Relaxed surfaces of CsGd2Ru8Si4As4 (P4/mmm)

Miller indices refer to the conventional cell with roughly a = 5.9 Å, c = 11.9 Å. A slab's termination, or an adsorbate's site, needn't be the most stable one. Unless it was free, the lattice is the bulk crystal's, which may come from another functional.

A (001) slab (8 As, 2 Cs, 4 Gd, 16 Ru and 8 Si atoms), relaxed in r2SCAN:
38
Lattice="8.2895 0 0 0 8.2895 0 0 0 28.6226" pbc="T T F"
Cs 0 0 8.522
As 2.078 2.078 10.701
As 6.212 2.078 10.701
As 2.078 6.212 10.701
As 6.212 6.212 10.701
Ru 2.076 0 11.91
Ru 6.213 0 11.91
Ru 0 2.076 11.91
Ru 4.145 2.069 11.908
Ru 2.069 4.145 11.908
Ru 6.22 4.145 11.908
Ru 0 6.213 11.91
Ru 4.145 6.22 11.908
Si 0 0 13.046
Si 4.145 0 13.05
Si 0 4.145 13.05
Si 4.145 4.145 13.044
Gd 2.072 2.072 14.311
Gd 6.217 2.072 14.311
Gd 2.072 6.217 14.311
Gd 6.217 6.217 14.311
Si 0 0 15.579
Si 4.145 0 15.573
Si 0 4.145 15.573
Si 4.145 4.145 15.576
Ru 2.076 0 16.715
Ru 6.214 0 16.715
Ru 0 2.076 16.715
Ru 4.145 2.069 16.713
Ru 2.069 4.145 16.713
Ru 6.221 4.145 16.713
Ru 0 6.214 16.715
Ru 4.145 6.221 16.713
As 2.067 2.067 17.922
As 6.223 2.067 17.922
As 2.067 6.223 17.922
As 6.222 6.222 17.922
Cs 4.145 4.145 20.1

A (111) slab (12 As, 3 Cs, 6 Gd, 24 Ru and 12 Si atoms, net moment 0.1 μB), relaxed in r2SCAN:
57
Lattice="8.2895 0 0 4.1448 12.9251 0 0 0 27.3492" pbc="T T F"
As 10.362 8.688 8.297
As 6.219 8.043 8.463
Si 4.107 11.841 8.53
Si 8.325 11.829 8.541
Ru 2.077 0.076 8.559
Ru 6.212 0.18 8.585
Ru 4.24 9.285 8.975
Ru 8.194 9.287 8.979
Cs 4.17 4.502 9.464
Gd 6.209 10.981 10.339
Gd 10.37 10.98 10.336
Ru 4.142 0.191 10.577
Ru 8.291 0.197 10.574
As 2.074 1.342 10.652
As 6.214 1.345 10.709
Ru 10.359 8.115 10.734
Ru 6.219 8.019 10.823
Si 4.161 9.068 11.348
Si 8.272 9.072 11.347
As 2.072 6.122 12.22
As 6.216 6.065 12.272
Si 4.149 11.642 12.407
Si 8.285 11.627 12.402
Ru 4.138 7.176 12.672
Ru 8.295 7.176 12.663
Ru 6.223 12.733 12.678
Ru 10.356 12.712 12.696
Cs 8.29 3.14 13.675
Gd 6.217 9.602 13.675
Gd 10.362 9.602 13.675
Ru 6.211 6.471 14.671
Ru 10.368 6.493 14.653
Ru 4.139 12.029 14.686
Ru 8.296 12.029 14.677
Si 4.15 7.577 14.947
Si 8.285 7.563 14.942
As 2.074 0.215 15.077
As 6.217 0.157 15.129
Si 4.162 10.132 16.002
Si 8.273 10.137 16.001
Ru 6.215 11.185 16.526
As 2.076 4.935 16.64
Ru 10.364 11.09 16.615
As 6.215 4.938 16.697
Ru 4.147 6.089 16.772
Ru 8.288 6.082 16.775
Gd 6.226 8.224 17.01
Gd 10.353 8.225 17.013
Cs 4.12 1.777 17.886
Ru 4.24 9.917 18.37
Ru 8.194 9.919 18.374
Ru 2.078 6.1 18.764
Ru 6.213 6.204 18.79
Si 4.109 7.375 18.808
Si 8.327 7.364 18.819
As 6.216 11.161 18.886
As 10.362 10.516 19.053

A (101) slab (16 As, 4 Cs, 8 Gd, 32 Ru and 16 Si atoms, net moment 1.8 μB), relaxed in r2SCAN with the first 22 atoms held:
76
Lattice="11.7232 0 0 0 13.5735 0 0 0 26.9537" pbc="T T F"
As 2.931 7.786 11.918
As 8.792 7.786 11.918
As 0 1.99 12.392
As 5.862 1.99 12.392
Si 0 9.9 12.93
Si 5.862 9.9 12.93
Ru 1.468 0.27 13.19
Ru 4.393 0.27 13.19
Ru 7.33 0.27 13.19
Ru 10.255 0.27 13.19
Gd 2.931 11.042 13.477
Gd 8.792 11.042 13.477
Ru 1.468 8.241 13.763
Ru 4.393 8.241 13.763
Ru 7.33 8.241 13.763
Ru 10.255 8.241 13.763
Si 0 12.185 14.024
Si 5.862 12.185 14.024
As 0 6.521 14.561
As 5.862 6.521 14.561
As 2.931 0.724 15.036
As 8.792 0.724 15.036
Gd 2.931 0.381 8.018
Si 5.94 0.162 8.82
Si 11.645 0.162 8.82
Ru 7.385 11.778 8.89
Ru 10.2 11.778 8.89
Ru 1.397 11.871 8.881
Ru 4.464 11.871 8.881
As 5.902 9.848 9.047
As 11.683 9.848 9.047
As 8.792 2.758 9.601
As 2.931 2.899 9.712
Ru 1.428 1.246 10.393
Ru 4.434 1.246 10.393
Ru 7.274 1.256 10.448
Ru 10.31 1.256 10.448
Si 2.931 11.176 10.519
Si 8.792 11.181 10.609
Cs 0 5.416 10.824
Cs 5.862 5.416 10.824
Ru 1.432 9.507 11.05
Ru 4.429 9.507 11.05
Ru 7.301 9.505 11.063
Ru 10.284 9.505 11.063
Gd 5.874 12.151 11.2
Gd 11.711 12.151 11.2
Si 2.931 13.329 11.445
Si 8.792 13.344 11.449
Si 2.931 8.74 15.505
Si 8.792 8.756 15.509
Gd 0.012 9.933 15.753
Gd 5.849 9.933 15.753
Ru 1.439 12.579 15.89
Ru 4.423 12.579 15.89
Ru 7.294 12.577 15.904
Ru 10.291 12.577 15.904
Cs 0 3.095 16.13
Cs 5.861 3.095 16.13
Si 2.931 10.903 16.344
Si 8.792 10.908 16.434
Ru 1.413 7.254 16.505
Ru 4.449 7.254 16.505
Ru 7.289 7.265 16.561
Ru 10.296 7.265 16.561
As 8.792 5.612 17.241
As 2.931 5.753 17.353
As 0.041 12.236 17.907
As 5.821 12.236 17.907
Si 0.078 8.349 18.133
Si 5.783 8.349 18.133
Ru 7.259 10.214 18.072
Ru 10.326 10.214 18.072
Ru 1.524 10.306 18.063
Ru 4.338 10.306 18.063
Gd 8.792 8.129 18.935

A (211) slab (16 As, 4 Cs, 8 Gd, 32 Ru and 16 Si atoms, net moment 0.2 μB), relaxed in r2SCAN with the first 29 atoms held:
76
Lattice="13.1069 0 0 -5.2428 12.5201 0 0 0 26.6282" pbc="T T F"
As 0 4.902 11.413
As 3.932 10.088 11.643
Si 6.553 2.605 11.905
Ru -0.652 11.406 12.032
Ru 5.899 11.405 12.028
Gd 0 1.372 12.169
Cs -2.621 7.632 12.169
Ru 1.965 3.86 12.31
Ru 8.516 3.859 12.306
Si 6.553 0.139 12.433
As 3.932 5.176 12.695
As 7.864 10.363 12.925
Si 10.486 2.885 13.185
Ru -3.278 11.681 13.317
Ru 3.273 11.68 13.312
Gd 3.932 1.647 13.451
Ru -0.652 4.134 13.59
Ru 5.899 4.132 13.585
Si 10.486 0.408 13.716
As 7.864 5.451 13.977
As -1.311 10.637 14.206
Si 1.311 3.154 14.468
Ru 0.657 11.954 14.591
Ru 7.213 11.955 14.596
Gd 7.864 1.921 14.732
Cs 5.243 8.181 14.732
Ru 3.273 4.407 14.869
Ru 9.829 4.408 14.874
Si 1.311 0.688 14.996
Ru 7.176 12.33 8.13
Gd 1.771 0.826 8.178
As -4.275 10.522 8.481
Ru 3.186 3.073 8.63
As 5.432 3.823 8.668
Si 7.912 0.357 8.946
Ru 10.004 1.636 8.88
Si -0.789 2.089 8.942
Ru -2.135 11.064 9.452
Ru 4.43 11.398 9.507
Gd 4.999 0.729 9.614
Ru 7.267 2.69 9.646
Ru 0.898 3.401 9.71
Cs 2.63 7.132 9.653
As 9.29 3.911 9.838
Si 11.518 0.02 10.127
As -0.016 10.117 10.078
Ru 1.958 11.298 10.651
Ru -4.733 11.399 10.684
Si 2.674 2.305 10.768
Ru 11.312 3.308 10.925
Ru 4.651 3.58 10.967
Si -2.654 12.415 11.222
Gd 9.102 1.138 11.394
As 2.608 10.9 15.543
As -1.282 5.469 15.61
Gd 11.69 2.121 15.654
Si 5.283 3.418 15.736
Ru -1.941 12.267 15.945
Ru 4.57 12.267 15.9
Ru 7.17 4.754 16.147
Si 5.291 0.979 16.169
Ru 0.688 4.322 16.389
As 2.542 5.771 16.732
Si 9.001 3.641 16.942
As 6.593 11.568 16.985
Ru 7.185 0.026 17.107
Ru 0.713 0.411 17.227
Gd 2.861 2.498 17.203
Cs -0.07 8.696 17.218
Si 9.062 1.34 17.434
Ru 4.6 4.878 17.39
Ru 11.212 4.069 17.552
As 6.542 5.965 17.997
Si -0.042 2.643 18.078
As -2.66 11.926 18.144
Ru 11.25 1.094 18.198

A (112) slab (12 As, 3 Cs, 6 Gd, 24 Ru and 12 Si atoms, net moment 0.7 μB), relaxed in r2SCAN with the first 26 atoms held:
57
Lattice="8.2895 0 0 0 14.785 0 0 0 28.3311" pbc="T T F"
Cs 0 0.421 11.93
As 2.072 11.964 12.238
As 6.217 11.964 12.238
Ru 0 4.664 12.295
Ru 4.145 4.66 12.302
Si 0 8.857 12.637
Si 4.145 8.862 12.64
Ru 2.068 9.803 13.277
Ru 6.221 9.803 13.277
Gd 2.072 6.652 13.646
Gd 6.217 6.652 13.646
Ru 2.076 3.5 14.015
Ru 6.213 3.5 14.015
Si 0 4.441 14.652
Si 4.145 4.446 14.655
Ru 0 8.643 14.99
Ru 4.145 8.639 14.996
As 2.072 1.339 15.054
As 6.217 1.339 15.054
Cs 4.145 12.882 15.362
Ru 0 2.336 15.734
Ru 4.145 2.34 15.727
As 2.072 9.64 15.67
As 6.217 9.64 15.67
Si 0 6.538 16.072
Si 4.145 6.533 16.069
As 6.24 6.106 8.177
As 2.079 6.791 8.177
Cs 3.915 3.354 8.428
Ru 4.257 7.103 8.967
Ru 8.196 7.11 8.972
Gd 6.218 8.969 10.324
Gd 2.083 8.993 10.355
Ru 2.069 5.939 10.534
Ru 6.229 5.817 10.579
Si 4.172 6.767 11.257
Si 8.269 6.777 11.263
As 6.214 3.639 11.616
As 2.069 3.718 11.603
Ru 0 10.98 11.66
Ru 4.145 10.982 11.657
Ru 2.074 7.487 16.714
Ru 6.215 7.486 16.714
Gd 2.068 4.305 17.111
Gd 6.221 4.306 17.113
Ru 2.078 1.274 17.431
Ru 6.212 1.274 17.431
Si 0 2.158 18.05
Si 4.145 2.165 18.044
Ru 0 6.319 18.403
Ru 4.144 6.315 18.4
As 2.073 7.283 19.129
As 6.216 7.282 19.129
Si 0.001 4.229 19.405
Si 4.144 4.228 19.407
Ru 2.072 5.101 20.037
Ru 6.217 5.099 20.036

A (221) slab (20 As, 5 Cs, 10 Gd, 40 Ru and 20 Si atoms, net moment 3.7 μB), relaxed in r2SCAN with the first 36 atoms held:
95
Lattice="8.2895 0 0 4.1448 24.8335 0 0 0 26.1774" pbc="T T F"
Gd 2.072 11.725 11.255
Gd 6.217 11.725 11.255
Si 4.145 0.557 11.466
Si 8.29 0.551 11.465
Ru 2.068 1.677 11.656
Ru 6.221 1.677 11.656
Ru 4.145 14.095 11.652
Ru 8.29 14.093 11.66
As 6.217 15.284 11.857
As 10.362 15.284 11.857
Cs 4.145 5.344 12.277
As 6.217 20.237 12.696
As 10.362 20.237 12.696
Ru 2.068 9.01 12.897
Ru 6.221 9.01 12.897
Ru 4.145 21.427 12.893
Ru 8.29 21.426 12.901
Si 4.145 10.13 13.087
Si 8.29 10.136 13.088
Gd 6.217 23.796 13.298
Gd 10.362 23.796 13.298
Si 4.145 12.628 13.51
Si 8.29 12.622 13.509
Ru 4.145 1.331 13.703
Ru 8.29 1.332 13.695
Ru 6.221 13.748 13.699
Ru 10.358 13.748 13.699
As 2.072 2.521 13.901
As 6.217 2.521 13.901
Cs 4.145 17.414 14.32
As 2.072 7.474 14.739
As 6.217 7.474 14.739
Ru 4.145 8.663 14.944
Ru 8.29 8.665 14.937
Ru 6.221 21.081 14.941
Ru 10.358 21.081 14.941
Cs 8.316 5.962 8.439
As 6.215 21.427 8.389
As 10.373 21.111 8.547
Ru 2.068 9.785 8.898
Ru 6.223 9.785 8.898
Ru 4.091 22.29 8.876
Ru 8.349 22.272 8.874
Si 4.145 10.842 9.079
Si 8.29 10.842 9.083
Gd 6.235 24.494 9.284
Gd 10.347 24.491 9.287
As 2.064 2.882 9.471
Si 4.144 13.281 9.479
Si 8.29 13.28 9.485
Ru 4.19 1.929 9.627
Ru 8.241 1.902 9.616
As 6.225 3.105 9.702
Ru 6.223 14.344 9.674
Ru 10.357 14.345 9.673
Cs 8.254 18.193 10.096
As 2.075 8.17 10.627
As 6.216 8.169 10.626
Ru 6.214 21.811 10.806
Ru 4.146 9.354 10.867
Ru 8.29 9.355 10.87
Ru 10.367 21.784 10.856
Si 4.136 22.93 11.102
Si 8.299 22.923 11.101
Si 4.14 22.237 15.072
Si 8.293 22.247 15.073
Gd 2.077 11.014 15.374
Gd 6.212 11.014 15.374
Si 4.136 24.681 15.487
Si 8.298 24.67 15.484
Ru 6.212 0.977 15.745
Ru 4.145 13.382 15.73
Ru 8.29 13.376 15.728
Ru 2.077 0.954 15.79
As 6.222 14.56 15.986
As 10.357 14.56 15.986
Cs 8.324 4.55 16.518
Ru 2.066 8.391 16.929
Ru 6.223 8.39 16.929
As 10.351 19.743 16.937
As 6.226 19.825 17.009
Ru 4.126 20.878 16.953
Ru 8.308 20.908 16.963
Si 4.145 9.452 17.13
Si 8.289 9.457 17.122
Gd 6.181 23.11 17.3
Gd 10.385 23.107 17.305
Si 4.145 11.895 17.512
Si 8.289 11.897 17.511
Ru 4.19 0.443 17.72
Ru 8.241 0.478 17.721
Ru 6.217 12.955 17.718
Ru 10.362 12.955 17.718
As 6.202 1.606 18.067
As 2.079 1.345 18.203
